Relaxed surfaces of Ir2Ga (P2/m)

Miller indices refer to the conventional cell with roughly a = 4.6 Å, b = 2.8 Å, c = 13.1 Å, beta = 97.7°. A slab's termination, or an adsorbate's site, needn't be the most stable one. Unless it was free, the lattice is the bulk crystal's, which may come from another functional.

A (001) slab (4 Ga and 8 Ir atoms), relaxed in r2SCAN:
12
Lattice="2.8367 0 0 0 4.5615 0 0 0 25.3171" pbc="T T F"
Ga 1.418 2.255 7.034
Ir 0 0.007 7.342
Ir 0 2.36 9.307
Ga 1.418 4.551 9.41
Ir 1.418 1.473 11.46
Ir 0 3.719 11.638
Ir 0 0.842 13.679
Ir 1.418 3.088 13.857
Ga 1.418 0.011 15.907
Ir 0 2.202 16.01
Ir 0 4.554 17.975
Ga 1.418 2.307 18.283

A (11-3) slab (20 Ga and 40 Ir atoms), relaxed in r2SCAN:
60
Lattice="5.3716 0 0 -0.8654 14.4565 0 0 0 23.8409" pbc="T T F"
Ga 1.662 5.455 7.143
Ga 3.948 8.139 7.2
Ir 4.362 5.618 7.329
Ga 0.474 10.541 7.396
Ir 1.229 8.055 7.514
Ir 0.158 3.212 7.604
Ir 2.927 3.231 7.614
Ga 2.327 13.012 7.606
Ir 3.146 10.504 7.704
Ir 4.186 0.926 7.826
Ir 1.48 0.963 7.78
Ir -0.351 12.929 7.932
Ga 0.237 6.544 9.373
Ir 2.849 6.617 9.382
Ir 4.192 4.334 9.647
Ir -0.409 9.062 9.641
Ga 2.299 9.101 9.576
Ir 1.519 4.218 9.727
Ga 4.194 11.503 9.803
Ir 1.522 11.562 9.839
Ir 2.77 1.778 9.938
Ir 0.071 1.921 9.899
Ga 0.714 13.994 9.99
Ir 3.443 13.944 10.197
Ir 1.304 7.651 11.491
Ga 4.063 7.572 11.578
Ir 2.779 5.392 11.759
Ga 0.697 10.14 11.775
Ir 3.351 10.076 11.801
Ir 0.121 5.196 11.875
Ir 4.01 2.992 11.966
Ir -0.085 12.569 12.04
Ir 1.352 2.797 12.082
Ga 2.568 12.505 12.066
Ir 2.827 0.537 12.35
Ga 0.067 0.617 12.263
Ir -0.178 8.701 13.644
Ir 4.06 6.267 13.942
Ir 1.361 6.41 13.903
Ga 2.551 8.651 13.851
Ir 1.743 11.082 14.002
Ga 4.443 11.142 14.038
Ir 2.612 3.97 14.113
Ir -0.061 3.855 14.194
Ir 3.674 13.583 14.2
Ga 0.967 13.544 14.265
Ir 1.281 1.571 14.459
Ga 3.894 1.645 14.468
Ir 3.616 9.716 15.909
Ir -0.056 7.262 16.015
Ir 2.651 7.225 16.061
Ir 0.12 12.141 16.137
Ir 1.204 4.958 16.227
Ir 3.973 4.977 16.237
Ga 0.939 9.633 16.235
Ir 2.902 0.133 16.327
Ga 2.792 12.103 16.445
Ir 5.141 2.571 16.512
Ga 0.183 0.049 16.641
Ga 2.469 2.733 16.698

A (110) slab (20 Ga and 40 Ir atoms), relaxed in r2SCAN:
60
Lattice="5.3716 0 0 -1.743 13.1313 0 0 0 26.8853" pbc="T T F"
Ga -0.983 10.054 7.208
Ir 1.743 9.934 7.462
Ga 1.18 7.557 7.958
Ir 3.861 7.773 8.244
Ir 0.1 12.032 8.342
Ir 2.766 12.177 8.334
Ga 2.984 5.447 8.918
Ir 0.296 5.546 9.182
Ir 0.564 1.02 9.278
Ir 3.189 1.073 9.289
Ga 4.636 3.238 9.493
Ga 2.972 9.714 9.623
Ir 0.324 9.684 9.707
Ir 1.904 3.317 9.993
Ga -0.506 7.465 10.551
Ir 2.195 7.524 10.616
Ir -1.33 11.743 10.604
Ir 1.336 11.941 10.629
Ga 1.32 5.287 11.498
Ir 3.957 5.253 11.493
Ir 4.531 0.79 11.621
Ir 1.824 1.024 11.573
Ga 1.406 9.55 12.045
Ir -1.187 9.435 12.087
Ga 3.151 2.996 12.347
Ir 0.323 3.105 12.404
Ir 2.618 11.517 12.947
Ir -0.104 11.767 12.942
Ga 3.28 7.241 12.967
Ir 0.614 7.293 12.994
Ir 3.112 0.569 13.943
Ir 0.39 0.819 13.938
Ir 2.395 5.043 13.891
Ga -0.272 5.095 13.918
Ir 2.686 9.231 14.482
Ga -0.143 9.34 14.538
Ga 1.602 2.786 14.84
Ir 4.195 2.901 14.798
Ir 1.184 11.312 15.312
Ir -1.522 11.546 15.265
Ga 1.689 7.049 15.387
Ir 4.422 7.083 15.392
Ir 1.672 0.395 16.256
Ir 4.338 0.593 16.281
Ir 0.814 4.812 16.269
Ga 3.514 4.87 16.334
Ir 1.104 9.019 16.892
Ir 2.684 2.652 17.178
Ga 0.036 2.622 17.262
Ga 3.744 9.098 17.393
Ir -0.181 11.263 17.596
Ir 2.444 11.316 17.607
Ir 2.712 6.79 17.703
Ga 0.025 6.889 17.967
Ir 2.909 0.304 18.544
Ir 0.242 0.159 18.551
Ir 4.519 4.563 18.642
Ga 1.829 4.779 18.927
Ir 1.265 2.402 19.424
Ga 3.991 2.282 19.677
